Relaxed structures: In0.875Ga0.125As/In0.0625Ga0.9375Sb on GaSb(110)

Each layer is strained to the substrate's lattice, and an alloy is one quasirandom cell.

A superlattice of the two layers (As32Ga34In30Sb32), relaxed in r2SCAN:
128
Lattice="8.6394 0 0 0 12.218 0 0 0 34.3227" pbc="T T T"
As 2.169 4.448 1.026
As 6.478 4.459 1.009
In 4.321 5.989 1.047
As 2.163 10.594 0.981
As 6.483 10.591 1.012
In 0.006 5.994 1.079
In 0.004 12.11 1.064
In 4.323 12.113 1.092
In 2.184 9.076 3.143
As 0 1.403 3.207
In 2.185 2.899 3.191
In 6.463 2.893 3.151
As 4.322 7.534 3.169
As 0.004 7.575 3.193
In 6.461 9.074 3.188
As 4.33 1.315 3.324
As 2.161 4.526 5.282
As 6.48 4.486 5.253
In 4.342 6.027 5.318
In 8.618 6.035 5.324
As 2.259 10.668 5.262
Ga 4.333 12.071 5.343
In 8.621 12.062 5.326
As 6.379 10.585 5.387
As 4.317 1.343 7.332
As 0.001 1.436 7.406
In 2.18 2.924 7.37
In 6.458 2.915 7.361
As 4.417 7.625 7.417
As 8.534 7.656 7.411
In 2.174 9.07 7.367
Ga 6.453 9.081 7.389
As 6.475 10.512 9.421
As 2.166 4.487 9.499
As 6.467 4.454 9.506
In 4.335 6.014 9.515
In 8.617 6.024 9.521
As 2.154 10.593 9.506
In 4.334 12.073 9.527
In 8.616 12.075 9.5
As 8.629 1.393 11.635
In 2.175 2.906 11.637
In 6.461 2.897 11.638
In 2.173 9.079 11.648
In 6.461 9.074 11.642
As 4.316 7.547 11.652
As 8.638 7.567 11.677
As 4.329 1.313 11.758
As 2.162 4.521 13.731
As 6.471 4.492 13.726
In 4.333 6.018 13.786
In 8.618 6.023 13.813
As 6.377 10.588 13.833
As 2.253 10.673 13.755
Ga 4.328 12.071 13.798
In 8.618 12.07 13.774
As 4.317 1.335 15.815
As -0.001 1.515 15.802
In 6.434 2.945 15.839
In 2.203 2.95 15.828
In 2.185 9.064 15.846
Ga 6.433 9.064 15.818
As 4.411 7.596 15.909
As 8.534 7.661 15.904
Ga 4.338 0.065 17.936
Ga 8.613 6.258 17.948
In 8.615 0.083 17.97
Sb 2.163 4.732 18.021
Ga 4.342 6.248 17.976
Sb 6.393 10.637 17.967
Sb 6.474 4.688 18.061
Sb 2.242 10.719 18.095
Sb 4.328 1.631 20.115
Sb 8.637 1.71 20.231
Ga 2.181 3.202 20.192
Ga 6.462 3.196 20.24
Sb -0.001 7.732 20.17
Sb 4.321 7.716 20.194
Ga 6.467 9.246 20.207
Ga 2.173 9.243 20.261
Ga 0.004 0.123 22.337
Ga 4.318 0.12 22.311
Ga 0.004 6.21 22.344
Sb 6.481 10.808 22.349
Sb 2.176 4.693 22.372
Sb 6.466 4.706 22.395
Ga 4.317 6.211 22.351
Sb 2.161 10.804 22.391
Sb 0 1.706 24.442
Sb 4.321 1.621 24.509
Ga 2.181 3.179 24.536
Ga 6.459 3.18 24.544
Sb 0.003 7.742 24.512
Sb 4.321 7.717 24.509
Ga 2.179 9.254 24.54
Ga 6.465 9.254 24.507
In 0 0.111 26.709
Ga 4.323 0.102 26.689
Sb 2.162 4.685 26.719
Sb 6.481 4.684 26.725
Ga 0.001 6.217 26.684
Ga 4.322 6.213 26.694
Sb 2.247 10.715 26.73
Sb 6.396 10.709 26.713
Sb 4.323 1.629 28.862
Ga 2.184 3.193 28.919
Ga 6.459 3.193 28.921
Sb 0.002 7.74 28.853
Sb 4.322 7.701 28.884
Ga 2.182 9.242 28.918
Ga 6.462 9.243 28.912
Sb 0.001 1.717 28.971
Ga 4.323 0.107 31.03
Ga 0.002 6.219 31.012
Ga 0.001 0.111 31.051
Sb 2.17 4.701 31.094
Sb 6.474 4.702 31.091
Ga 4.322 6.219 31.053
Sb 2.161 10.797 31.067
Sb 6.484 10.794 31.073
Sb 0.004 1.634 33.193
Sb 4.325 1.634 33.191
Ga 6.487 3.157 33.25
Sb 0.004 7.731 33.176
Sb 4.323 7.757 33.182
Ga 2.157 9.267 33.241
Ga 2.162 3.156 33.257
Ga 6.49 9.268 33.26
